Relaxed structures from a DFT study of the aqueous cleavage of the Si-O bond of Si(OH)3-OAl(OH)2(H2O) (a cluster model of a silicate of Al) by OH⁻; 3 further explicit waters

They can include metastable forms and fragments. Learned potentials proposed many of the starting structures.

The reactants' complex (1 Al, 14 H, 11 O and 1 Si atoms, charge -1, singlet), relaxed in B3LYP-D4 in a continuum of water:
27
pbc="F F F"
O -0.726 -2.54 -0.037
Al 0.151 -1.086 -0.529
O 1.456 -1.451 -1.666
O -1.058 0.046 -1.188
O 0.896 -0.242 0.807
Si 0.886 1.05 1.76
O 1.245 2.408 0.904
O -0.532 1.199 2.573
O 1.987 0.957 2.986
O 2.597 0.779 -2.655
O 0.464 2.28 -1.685
O -2.648 0.565 0.999
O -2.823 -2.142 1.594
H -0.205 -3.316 0.21
H 1.277 -2.093 -2.366
H -1.584 -0.247 -1.944
H 2.223 -0.075 -2.3
H 0.969 2.413 -0.052
H -1.349 0.992 2.044
H 2.92 1.046 2.747
H 3.404 0.933 -2.143
H -0.177 1.533 -1.579
H 1.254 1.844 -2.085
H -2.831 -0.367 1.266
H -2.152 0.456 0.149
H -3.587 -2.592 1.204
H -2.059 -2.351 0.987

The products' complex (1 Al, 14 H, 11 O and 1 Si atoms, charge -1, singlet), relaxed in B3LYP-D4 in a continuum of water:
27
pbc="F F F"
O -2.485 1.259 -2.375
Al -0.986 0.764 -1.603
O -0.891 1.701 -0.083
O 0.459 1.029 -2.603
O -0.995 -0.955 -1.208
Si -1.114 -0.996 2.228
O -1.85 -1.906 1.092
O -1.619 0.56 2.209
O 0.521 -1.042 2.05
O -1.554 -1.698 3.643
O 1.569 1.215 1.066
O 2.637 0.21 -1.302
O 1.484 -2.158 -0.425
H -2.677 0.892 -3.249
H -1.112 2.642 -0.136
H 2.104 0.905 0.302
H 0.575 1.91 -2.984
H -1.634 -1.59 0.162
H -1.409 1.059 1.368
H -0.123 -1.389 -1.107
H -1.153 -1.369 4.461
H 0.964 -0.193 1.759
H 0.725 1.515 0.647
H 1.885 0.549 -1.87
H 3.456 0.384 -1.788
H 2.017 -1.392 -0.734
H 1.204 -1.908 0.479

An intermediate (1 Al, 14 H, 11 O and 1 Si atoms, charge -1, singlet), relaxed in B3LYP-D4 in a continuum of water:
27
pbc="F F F"
O 2.971 1.602 0.397
Al 1.369 1.232 -0.197
O 0.768 2.525 -1.224
O 1.551 -0.256 -1.304
O 0.203 0.826 1.001
Si -0.986 -0.259 1.362
O 0.165 -1.508 1.994
O -1.638 -0.146 2.928
O -1.482 -1.442 0.229
O -0.783 -0.817 -2.349
O 2.014 -2.268 0.277
O -2.301 0.754 0.671
O -1.787 1.696 -1.858
H 3.365 0.99 1.033
H 1.333 2.847 -1.939
H 0.698 -0.483 -1.806
H 1.785 -1.092 -0.777
H 0.632 -1.201 2.783
H -2.411 0.432 2.972
H -1.036 -2.287 0.381
H -1.176 0.091 -2.378
H 1.31 -2.026 0.96
H 1.755 -3.134 -0.07
H -2.292 1.64 1.059
H -1.11 -1.148 -1.475
H -2.026 1.344 -0.959
H -0.893 2.09 -1.713

An intermediate (1 Al, 14 H, 11 O and 1 Si atoms, charge -1, singlet), relaxed in B3LYP-D4 in a continuum of water:
27
pbc="F F F"
O 1.178 -1.232 -2.218
Al 1.306 -0.829 -0.507
O 1.821 -2.175 0.5
O 2.263 0.638 -0.361
O -0.316 -0.465 0.185
Si -1.193 -0.605 1.914
O -2.015 -0.582 3.436
O -0.941 1.064 1.994
O -0.018 -1.669 2.41
O -0.069 0.664 -3.657
O -2.527 -1.214 1.09
O -1.333 1.537 -1.359
O 0.581 2.689 0.361
H 0.841 -2.109 -2.449
H 2.75 -2.241 0.759
H -2.312 -1.452 3.733
H 2.989 0.783 -0.982
H -1.318 1.452 2.797
H 1.265 2.038 0.07
H 0.685 -1.928 1.767
H -0.901 1.316 -2.219
H -2.354 -1.417 0.161
H 0.61 1.271 -3.989
H 0.433 -0.05 -3.175
H -0.697 2.131 -0.901
H 0.056 2.173 1.016
H -0.784 0.213 -0.373
